Relaxed point defects in MgMnTe2 (R3m)

Each is one defect in a periodic cell, named by the atoms that it adds and removes. Nearby atoms may have rearranged, and its site needn't be the most stable one. Unless it was free, the lattice is the bulk crystal's, which may come from another functional.

One Te vacancy (Mg16Mn16Te31), relaxed in r2SCAN+rVV10:
63
Lattice="-9.0332 -7.7621 -0.0015 18.0663 0 0 9.0332 10.3524 14.6974" pbc="T T T"
Te -2.217 -3.825 2.65
Te 2.217 -3.825 2.65
Te 0 -0.058 2.62
Te 6.775 -3.884 2.764
Te 11.291 -3.884 2.764
Te 4.525 0.024 2.766
Te 9.033 0.043 2.779
Te 13.541 0.024 2.766
Mn -4.47 -5.135 3.607
Mn 0 -5.113 3.647
Mn 4.47 -5.135 3.607
Mn 2.246 -1.274 3.633
Mn 6.782 -1.286 3.633
Mn 11.284 -1.286 3.633
Mn 15.82 -1.274 3.633
Mn 18.066 2.519 3.58
Te 18.066 2.565 6.332
Te -2.258 -1.283 6.372
Te 2.258 -1.283 6.372
Te 6.779 -1.277 6.366
Te 11.287 -1.277 6.366
Te 4.5 2.591 6.361
Te 13.566 2.591 6.361
Te 9.033 2.652 6.393
Mg 4.522 -2.572 7.332
Mg 9.033 -2.593 7.309
Mg 13.544 -2.572 7.332
Mg 6.777 1.327 7.329
Mg 11.289 1.327 7.329
Mg 0 -2.516 7.411
Mg 2.24 1.3 7.383
Mg 15.826 1.3 7.383
Te 6.773 1.329 10.135
Te 11.293 1.329 10.135
Te 4.507 5.194 10.136
Te 13.559 5.194 10.136
Te 18.066 5.178 10.115
Te 2.178 1.254 10.22
Te 15.888 1.254 10.22
Te 9.033 5.309 10.243
Mn 4.514 0.028 11.019
Mn 9.033 0.008 10.994
Mn 13.552 0.028 11.019
Mn 2.257 3.876 11.009
Mn 6.784 3.919 11.015
Mn 11.282 3.919 11.015
Mn 15.809 3.876 11.009
Mn 9.033 7.795 11.473
Te 2.188 3.771 13.733
Te 15.877 3.771 13.733
Te 6.82 4.03 13.741
Te 11.245 4.03 13.741
Te 13.489 7.766 13.749
Te 18.066 7.757 13.73
Te 22.643 7.766 13.749
Mg 7.111 6.735 14.509
Mg 10.955 6.735 14.509
Mg 9.033 9.885 14.477
Mg 4.561 2.649 14.658
Mg 9.033 2.62 14.671
Mg 13.505 2.649 14.658
Mg 15.792 6.412 14.663
Mg 20.341 6.412 14.663
